Relaxed surfaces of ZnBeTe2 (I-42d)

Miller indices refer to the conventional cell with roughly a = 5.8 Å, c = 11.7 Å. A slab's termination, or an adsorbate's site, needn't be the most stable one. Unless it was free, the lattice is the bulk crystal's, which may come from another functional.

A (110) slab (6 Be, 12 Te and 6 Zn atoms), relaxed in r2SCAN+rVV10:
24
Lattice="7.1474 0 0 -2.3238 6.7591 0 0 0 24.8559" pbc="T T F"
Te -1.201 5.815 6.934
Te 3.611 2.68 7.17
Zn 3.29 0.185 7.733
Be 5.736 3.597 7.739
Te 0.144 2.559 9.208
Be 2.481 3.329 9.243
Zn -2.221 6.678 9.197
Te 2.468 5.772 9.47
Te 3.587 2.399 11.259
Zn -1.102 3.323 11.416
Te -1.011 5.955 11.449
Be 1.326 6.708 11.436
Zn 2.472 3.323 13.44
Te 2.562 5.955 13.407
Be -2.248 6.708 13.42
Te 0.013 2.399 13.597
Te -1.106 5.772 15.385
Te 3.718 2.559 15.648
Be -1.092 3.329 15.613
Zn 1.352 6.678 15.658
Zn 6.863 0.185 17.123
Be 2.162 3.597 17.116
Te 0.037 2.68 17.686
Te 2.373 5.815 17.922

A (102) slab (10 Be, 20 Te and 10 Zn atoms), relaxed in r2SCAN+rVV10:
40
Lattice="5.8717 0 0 0 16.5316 0 0 0 22.7406" pbc="T T F"
Te 4.434 2.241 6.952
Te 4.551 6.199 7.068
Te 4.214 14.462 7.067
Te 4.335 10.157 7.187
Zn 5.536 0.042 7.689
Be 5.568 4.17 7.74
Zn 5.539 12.36 7.728
Be 5.57 8.22 7.78
Zn 3.098 2.063 9.215
Zn 3.074 6.183 9.247
Te 1.559 8.337 9.24
Be 3.059 14.443 9.221
Te 1.44 4.118 9.348
Be 3.03 10.299 9.251
Te 1.728 12.375 9.275
Te 1.604 16.422 9.38
Te 4.489 14.544 11.247
Zn 0.086 12.363 11.33
Be 0.119 16.5 11.332
Te 4.652 2.028 11.37
Be 0.119 4.088 11.408
Zn 0.086 8.226 11.411
Te 4.319 10.294 11.37
Te 4.489 6.045 11.493
Te 1.604 4.166 13.361
Te 1.44 16.47 13.393
Zn 3.098 1.993 13.525
Be 3.059 6.145 13.52
Te 1.728 8.213 13.466
Be 3.03 10.29 13.49
Te 1.559 12.252 13.501
Zn 3.074 14.406 13.493
Zn 5.539 8.229 15.013
Be 5.57 12.368 14.961
Be 5.568 16.418 15.001
Zn 5.536 4.014 15.051
Te 4.335 10.431 15.554
Te 4.214 6.127 15.674
Te 4.551 14.389 15.673
Te 4.434 1.816 15.788
